Relaxed structures from a DFT study of these cases:
- Mg in place of one Si atom in the top plane of the Si-terminated NbSi2(10-12) surface
- Mg in place of one Si atom 0.4 Å below the Si-terminated NbSi2(10-12) surface
- Mg in place of one Si atom 1.9 Å below the Si-terminated NbSi2(10-12) surface
- Mg in place of one Si atom 4.1 Å below the Si-terminated NbSi2(10-12) surface

They can include metastable forms, forms that only their symmetry keeps from distorting, and reference structures, such as a clean host or a free molecule. Many lattices were held, and may come from another functional. Learned potentials proposed many of the starting structures, and made any amorphous part.

A slab (1 Mg, 24 Nb and 51 Si atoms), relaxed in rev-vdW-DF2 with the first 24 atoms held:
76
Lattice="9.6135 0 0 0 10.6258 0 0 0 23.9" pbc="T T F"
Si 1.15 6.619 5.537
Si 5.957 6.619 5.537
Si 3.553 10.208 5.5
Si 8.36 10.208 5.5
Si 2.403 2.51 5.987
Si 7.21 2.51 5.987
Si 3.657 5.579 6.362
Si 8.464 5.579 6.362
Nb 1.202 9.098 6.381
Nb 6.008 9.098 6.381
Nb 0 1.47 6.812
Nb 4.807 1.47 6.812
Nb 1.202 4.468 7.243
Nb 6.008 4.468 7.243
Si 3.657 7.987 7.262
Si 8.464 7.987 7.262
Si 2.403 0.43 7.637
Si 7.21 0.43 7.637
Si 3.553 3.358 8.124
Si 8.36 3.358 8.124
Si 1.15 6.947 8.087
Si 5.957 6.947 8.087
Si 0 9.874 8.573
Si 4.807 9.874 8.573
Si 1.253 2.304 8.93
Si 6.059 2.302 8.928
Nb 3.593 5.832 8.972
Nb 8.397 5.833 8.978
Nb 2.39 8.822 9.414
Nb 7.196 8.821 9.411
Nb 3.605 1.202 9.838
Nb 8.41 1.201 9.828
Si 1.24 4.714 9.827
Si 6.048 4.711 9.826
Si 4.794 7.798 10.222
Si 9.602 7.795 10.221
Si 1.14 0.093 10.722
Si 5.943 0.089 10.723
Si 3.554 3.692 10.69
Si 8.355 3.692 10.707
Si 2.385 6.614 11.159
Si 7.188 6.606 11.168
Nb 1.202 2.584 11.546
Nb 6.011 2.581 11.543
Si 3.65 9.7 11.56
Si 8.455 9.69 11.553
Nb 4.808 5.597 11.976
Nb 9.609 5.61 11.975
Si 3.672 1.499 12.45
Si 8.481 1.472 12.422
Nb 1.175 8.568 12.414
Nb 5.987 8.564 12.419
Si 2.39 4.553 12.788
Si 7.183 4.538 12.851
Si 1.173 0.403 13.339
Si 5.961 0.394 13.336
Si 3.538 7.473 13.263
Si 8.328 7.465 13.284
Si -0.001 3.341 13.786
Si 4.809 3.376 13.773
Nb 3.562 9.944 14.138
Nb 8.384 9.945 14.125
Si 5.987 6.408 14.316
Si 1.191 6.478 14.308
Nb 7.234 2.279 14.487
Nb 2.41 2.352 14.517
Nb 3.549 5.332 14.922
Nb 8.45 5.327 14.94
Si 1.199 8.983 15.044
Si 6.005 8.959 15.026
Si 0.069 1.352 15.32
Si 4.879 1.372 15.326
Si 1.163 4.376 15.705
Si 3.844 7.759 15.659
Si 8.735 7.76 15.676
Mg 5.928 4.09 16.32

A slab (1 Mg, 24 Nb and 51 Si atoms), relaxed in rev-vdW-DF2 with the first 24 atoms held:
76
Lattice="9.6135 0 0 0 10.6258 0 0 0 23.9" pbc="T T F"
Si 1.15 6.619 5.537
Si 5.957 6.619 5.537
Si 3.553 10.208 5.5
Si 8.36 10.208 5.5
Si 2.403 2.51 5.987
Si 7.21 2.51 5.987
Si 3.657 5.579 6.362
Si 8.464 5.579 6.362
Nb 1.202 9.098 6.381
Nb 6.008 9.098 6.381
Nb 0 1.47 6.812
Nb 4.807 1.47 6.812
Nb 1.202 4.468 7.243
Nb 6.008 4.468 7.243
Si 3.657 7.987 7.262
Si 8.464 7.987 7.262
Si 2.403 0.43 7.637
Si 7.21 0.43 7.637
Si 3.553 3.358 8.124
Si 8.36 3.358 8.124
Si 1.15 6.947 8.087
Si 5.957 6.947 8.087
Si 0 9.874 8.573
Si 4.807 9.874 8.573
Si 1.25 2.3 8.933
Si 6.058 2.302 8.928
Nb 3.592 5.834 8.976
Nb 8.399 5.832 8.971
Nb 2.389 8.822 9.411
Nb 7.196 8.823 9.41
Nb 3.6 1.198 9.824
Nb 8.412 1.202 9.848
Si 1.242 4.707 9.829
Si 6.052 4.713 9.825
Si 4.793 7.799 10.217
Si 9.601 7.797 10.219
Si 1.143 0.09 10.744
Si 5.94 0.092 10.723
Si 3.552 3.691 10.693
Si 8.362 3.693 10.697
Si 2.378 6.622 11.154
Si 7.194 6.618 11.153
Nb 6.019 2.581 11.547
Nb 1.211 2.581 11.551
Si 3.642 9.689 11.557
Si 8.453 9.682 11.554
Nb 0.001 5.597 11.986
Nb 4.806 5.612 11.964
Si 3.657 1.465 12.407
Nb 1.176 8.573 12.407
Nb 5.99 8.568 12.412
Si 8.474 1.454 12.477
Si 2.385 4.569 12.794
Si 7.189 4.568 12.789
Si 5.959 0.391 13.34
Si 3.524 7.467 13.267
Si 8.354 7.453 13.265
Si 1.132 0.4 13.442
Si 9.604 3.335 13.754
Si 4.782 3.355 13.762
Nb 3.555 9.94 14.135
Nb 8.33 9.901 14.109
Si 1.172 6.454 14.332
Si 5.974 6.471 14.293
Nb 2.463 2.372 14.463
Nb 7.139 2.382 14.461
Nb 3.592 5.316 14.936
Nb 8.394 5.27 14.959
Si 5.992 8.944 15.042
Si 1.159 8.97 15.025
Si 4.853 1.357 15.303
Si 1.165 4.281 15.702
Si 5.939 4.399 15.695
Si 8.577 7.735 15.662
Si 3.872 7.75 15.668
Mg 9.601 1.396 15.854

A slab (1 Mg, 24 Nb and 51 Si atoms), relaxed in rev-vdW-DF2 with the first 24 atoms held:
76
Lattice="9.6135 0 0 0 10.6258 0 0 0 23.9" pbc="T T F"
Si 1.15 6.619 5.537
Si 5.957 6.619 5.537
Si 3.553 10.208 5.5
Si 8.36 10.208 5.5
Si 2.403 2.51 5.987
Si 7.21 2.51 5.987
Si 3.657 5.579 6.362
Si 8.464 5.579 6.362
Nb 1.202 9.098 6.381
Nb 6.008 9.098 6.381
Nb 0 1.47 6.812
Nb 4.807 1.47 6.812
Nb 1.202 4.468 7.243
Nb 6.008 4.468 7.243
Si 3.657 7.987 7.262
Si 8.464 7.987 7.262
Si 2.403 0.43 7.637
Si 7.21 0.43 7.637
Si 3.553 3.358 8.124
Si 8.36 3.358 8.124
Si 1.15 6.947 8.087
Si 5.957 6.947 8.087
Si 0 9.874 8.573
Si 4.807 9.874 8.573
Si 1.252 2.308 8.934
Si 6.058 2.304 8.909
Nb 3.593 5.832 8.982
Nb 8.41 5.832 8.976
Nb 2.389 8.826 9.413
Nb 7.198 8.821 9.414
Nb 3.6 1.195 9.827
Nb 8.402 1.2 9.838
Si 1.248 4.713 9.837
Si 6.056 4.717 9.823
Si 4.796 7.801 10.23
Si 9.602 7.796 10.224
Si 1.127 0.088 10.724
Si 5.932 0.073 10.715
Si 3.583 3.677 10.734
Si 8.362 3.699 10.7
Si 2.376 6.611 11.171
Si 7.198 6.625 11.166
Nb 6.044 2.543 11.471
Nb 1.197 2.588 11.552
Si 3.638 9.695 11.57
Si 8.454 9.69 11.562
Nb 4.803 5.668 11.925
Nb 0.001 5.598 11.989
Si 3.618 1.469 12.422
Nb 1.165 8.562 12.419
Nb 5.983 8.575 12.449
Si 8.469 1.482 12.451
Si 7.15 4.524 12.813
Si 2.437 4.529 12.872
Si 1.154 0.389 13.33
Si 5.991 0.469 13.281
Si 3.503 7.454 13.314
Si 8.313 7.452 13.304
Si 0.006 3.342 13.791
Mg 4.816 3.375 13.764
Nb 3.549 9.949 14.137
Nb 8.371 9.928 14.139
Si 5.953 6.428 14.262
Si 1.178 6.481 14.327
Nb 2.355 2.278 14.568
Nb 7.274 2.33 14.594
Nb 8.398 5.299 14.958
Nb 3.58 5.397 15.067
Si 1.208 8.985 15.05
Si 5.978 9.178 15.092
Si 0.036 1.331 15.316
Si 4.993 1.135 15.382
Si 1.159 4.385 15.705
Si 8.748 7.74 15.684
Si 4.009 7.801 15.686
Si 5.995 4.519 15.818

A slab (1 Mg, 24 Nb and 51 Si atoms), relaxed in rev-vdW-DF2 with the first 24 atoms held:
76
Lattice="9.6135 0 0 0 10.6258 0 0 0 23.9" pbc="T T F"
Si 1.15 6.619 5.537
Si 5.957 6.619 5.537
Si 3.553 10.208 5.5
Si 8.36 10.208 5.5
Si 2.403 2.51 5.987
Si 7.21 2.51 5.987
Si 3.657 5.579 6.362
Si 8.464 5.579 6.362
Nb 1.202 9.098 6.381
Nb 6.008 9.098 6.381
Nb 0 1.47 6.812
Nb 4.807 1.47 6.812
Nb 1.202 4.468 7.243
Nb 6.008 4.468 7.243
Si 3.657 7.987 7.262
Si 8.464 7.987 7.262
Si 2.403 0.43 7.637
Si 7.21 0.43 7.637
Si 3.553 3.358 8.124
Si 8.36 3.358 8.124
Si 1.15 6.947 8.087
Si 5.957 6.947 8.087
Si 0 9.874 8.573
Si 4.807 9.874 8.573
Si 1.253 2.302 8.935
Si 6.056 2.309 8.935
Nb 3.595 5.828 8.968
Nb 8.402 5.83 8.968
Nb 7.168 8.807 9.324
Nb 2.399 8.829 9.398
Nb 3.603 1.198 9.838
Nb 8.407 1.253 9.816
Si 1.241 4.712 9.832
Si 6.064 4.725 9.835
Si 0.002 7.793 10.213
Si 4.799 7.801 10.217
Si 1.149 0.097 10.721
Si 5.984 0.068 10.731
Si 3.562 3.695 10.7
Si 8.364 3.713 10.709
Si 2.387 6.606 11.134
Si 7.21 6.687 11.153
Nb 1.219 2.592 11.558
Nb 6.017 2.586 11.553
Si 3.65 9.698 11.55
Mg 8.412 9.68 11.624
Nb 0.003 5.622 11.989
Nb 4.818 5.612 11.982
Si 3.666 1.478 12.44
Nb 1.242 8.527 12.432
Si 8.459 1.525 12.459
Nb 5.895 8.528 12.479
Si 2.389 4.562 12.8
Si 7.191 4.573 12.803
Si 6.055 0.369 13.337
Si 3.505 7.442 13.288
Si 8.342 7.529 13.295
Si 1.133 0.36 13.356
Si 4.802 3.348 13.79
Si 9.604 3.348 13.786
Nb 3.557 9.925 14.125
Si 1.17 6.478 14.33
Si 5.987 6.476 14.327
Nb 8.369 9.96 14.372
Nb 2.396 2.35 14.494
Nb 7.197 2.38 14.532
Nb 3.594 5.301 14.949
Nb 8.407 5.305 14.949
Si 1.214 8.937 15.063
Si 5.963 8.985 15.11
Si 4.866 1.298 15.263
Si 0.06 1.378 15.332
Si 1.174 4.389 15.695
Si 5.965 4.406 15.706
Si 8.64 7.715 15.716
Si 3.885 7.751 15.683
